Relaxed structures: Fm-3m TiN(100) on P42/mnm MoO2(001)

5 cells of TiN(100) on 2 of MoO2(001), with [031] along [110]; the film is strained by +3.8% and +3.8% in the plane and −1.3% along its normal. The learned potential PET-MAD placed the film on the substrate, for up to three pairs of terminations. DFT then relaxed up to 6 Å on each side of the interface, with the rest of the substrate held and the rest of the film rigid, and the same atoms of each slab alone.

The interface (18 Mo, 30 N, 36 O and 30 Ti atoms), relaxed in r2SCAN+rVV10:
114
Lattice="4.912 4.912 0 -4.912 4.912 0 0 0 38.4" pbc="T T F"
O 1.306 1.305 7.581
O -1.305 3.607 7.573
O 3.607 3.607 7.573
O 1.306 6.217 7.581
Mo -0.002 4.91 7.826
Mo 4.91 4.91 7.826
Mo -2.457 7.364 8.934
Mo 2.455 7.364 8.934
O 1.086 3.823 8.976
O -1.088 5.999 8.981
O 3.824 5.999 8.981
O 1.086 8.735 8.976
O -1.377 3.534 10.262
O 3.535 3.535 10.262
Mo 0 4.91 10.27
O -3.534 6.287 10.263
O 1.378 6.287 10.263
Mo 0.001 9.822 10.27
Mo -2.455 7.365 11.497
Mo 2.457 7.365 11.497
O 1.057 3.852 11.675
O -1.061 5.97 11.677
O 3.851 5.97 11.677
O 1.057 8.764 11.675
Mo 0 0 13.084
O 1.382 1.382 13.084
O -1.382 3.53 13.084
O 3.53 3.53 13.084
Mo 0 4.912 13.084
O 1.382 6.294 13.084
O -3.796 3.838 14.368
O 1.087 3.828 14.381
O -1.112 5.988 14.373
O 3.82 5.996 14.369
Mo 2.478 2.482 14.506
Mo 2.43 7.341 14.506
Mo -0.067 4.865 15.604
Mo -4.851 4.96 15.606
O -1.271 8.466 15.719
O 1.394 1.428 15.81
O -1.412 3.502 15.796
O 1.289 6.272 15.753
Mo 2.525 2.611 17.013
O 3.857 5.949 16.951
Mo 2.356 7.291 17.033
O 1.034 3.887 17.052
O -1.152 5.842 17.124
O -3.831 3.933 17.194
O 3.429 3.891 18.399
Mo -0.197 4.726 18.413
Mo 0.085 0.35 18.465
O -1.216 3.014 18.471
O 1.14 6.186 18.461
O -3.258 6.556 18.52
Ti 3.334 4.54 20.231
Ti -2.49 6.627 20.322
N 0.291 0.77 20.417
Ti -0.748 2.868 20.41
N 1.25 3.828 20.356
N -1.555 4.818 20.359
Ti 0.545 5.939 20.397
Ti -3.58 3.738 20.54
N -0.574 7.646 20.524
N 2.365 6.827 20.598
Ti 0.328 0.833 22.441
Ti 1.339 3.778 22.418
N -2.581 6.713 22.433
N -0.612 2.797 22.487
N -3.564 3.813 22.506
N 3.308 4.739 22.472
Ti -1.55 4.796 22.489
N 0.39 5.743 22.509
Ti 2.395 6.646 22.547
Ti -0.653 7.736 22.545
N 0.368 0.826 24.576
Ti -0.591 2.799 24.563
Ti -3.558 3.799 24.557
N 1.353 3.776 24.566
Ti 3.292 4.732 24.595
N -1.594 4.767 24.588
Ti 0.37 5.737 24.586
Ti -2.574 6.737 24.567
N 2.332 6.731 24.616
N -0.61 7.702 24.612
Ti 0.368 0.833 26.679
N -0.61 2.796 26.658
N -3.558 3.778 26.658
Ti 1.35 3.78 26.679
Ti -1.597 4.762 26.679
N 3.319 4.761 26.658
N 0.372 5.743 26.658
N -2.575 6.725 26.658
Ti 2.333 6.727 26.679
Ti -0.615 7.709 26.679
Ti -0.612 2.796 28.739
Ti -3.559 3.778 28.739
Ti 3.317 4.761 28.739
Ti 0.37 5.743 28.739
Ti -2.577 6.726 28.739
N 0.372 0.831 28.759
N 1.354 3.778 28.759
N -1.593 4.76 28.759
N 2.337 6.725 28.759
N -0.611 7.707 28.759
Ti 0.371 0.831 30.705
Ti 1.354 3.778 30.705
Ti -1.593 4.76 30.705
Ti 2.336 6.725 30.705
Ti -0.611 7.707 30.705
N -0.609 2.797 30.853
N -3.557 3.779 30.853
N 3.32 4.762 30.853
N 0.373 5.744 30.853
N -2.574 6.726 30.853

The strained slab of Fm-3m TiN(100) alone (30 N and 30 Ti atoms), relaxed in r2SCAN+rVV10:
60
Lattice="4.912 4.912 0 -4.912 4.912 0 0 0 24" pbc="T T F"
N 0.374 0.829 6.772
N 1.357 3.776 6.772
N -1.59 4.759 6.772
N 2.339 6.723 6.772
N -0.608 7.706 6.772
Ti -0.608 2.793 6.918
Ti -3.555 3.776 6.918
Ti 3.321 4.758 6.918
Ti 0.374 5.741 6.918
Ti -2.573 6.723 6.918
Ti 0.374 0.829 8.901
N -0.608 2.794 8.863
N -3.556 3.776 8.863
Ti 1.356 3.776 8.901
Ti -1.591 4.759 8.901
N 3.321 4.759 8.863
N 0.374 5.741 8.863
N -2.573 6.723 8.863
Ti 2.339 6.723 8.901
Ti -0.608 7.706 8.901
Ti -0.608 2.794 10.947
Ti -3.555 3.776 10.947
Ti 3.321 4.759 10.947
Ti 0.374 5.741 10.947
Ti -2.573 6.724 10.947
N 0.374 0.829 10.981
N 1.357 3.776 10.981
N -1.591 4.759 10.981
N 2.339 6.723 10.981
N -0.608 7.706 10.981
N -0.606 2.794 13.03
N -3.553 3.776 13.03
N 3.324 4.758 13.03
N 0.376 5.741 13.03
N -2.571 6.723 13.03
Ti 0.372 0.831 13.051
Ti 1.355 3.778 13.051
Ti -1.593 4.76 13.051
Ti 2.337 6.725 13.051
Ti -0.61 7.707 13.051
N 0.376 0.828 15.131
Ti -0.608 2.794 15.111
Ti -3.555 3.776 15.111
N 1.359 3.776 15.131
N -1.588 4.758 15.131
Ti 3.322 4.759 15.111
Ti 0.374 5.741 15.111
Ti -2.573 6.723 15.111
N 2.341 6.723 15.131
N -0.606 7.705 15.131
Ti 0.376 0.828 17.077
Ti 1.358 3.776 17.077
Ti -1.589 4.758 17.077
Ti 2.341 6.723 17.077
Ti -0.607 7.705 17.077
N -0.605 2.795 17.225
N -3.552 3.777 17.225
N 3.325 4.76 17.225
N 0.377 5.742 17.225
N -2.57 6.724 17.225
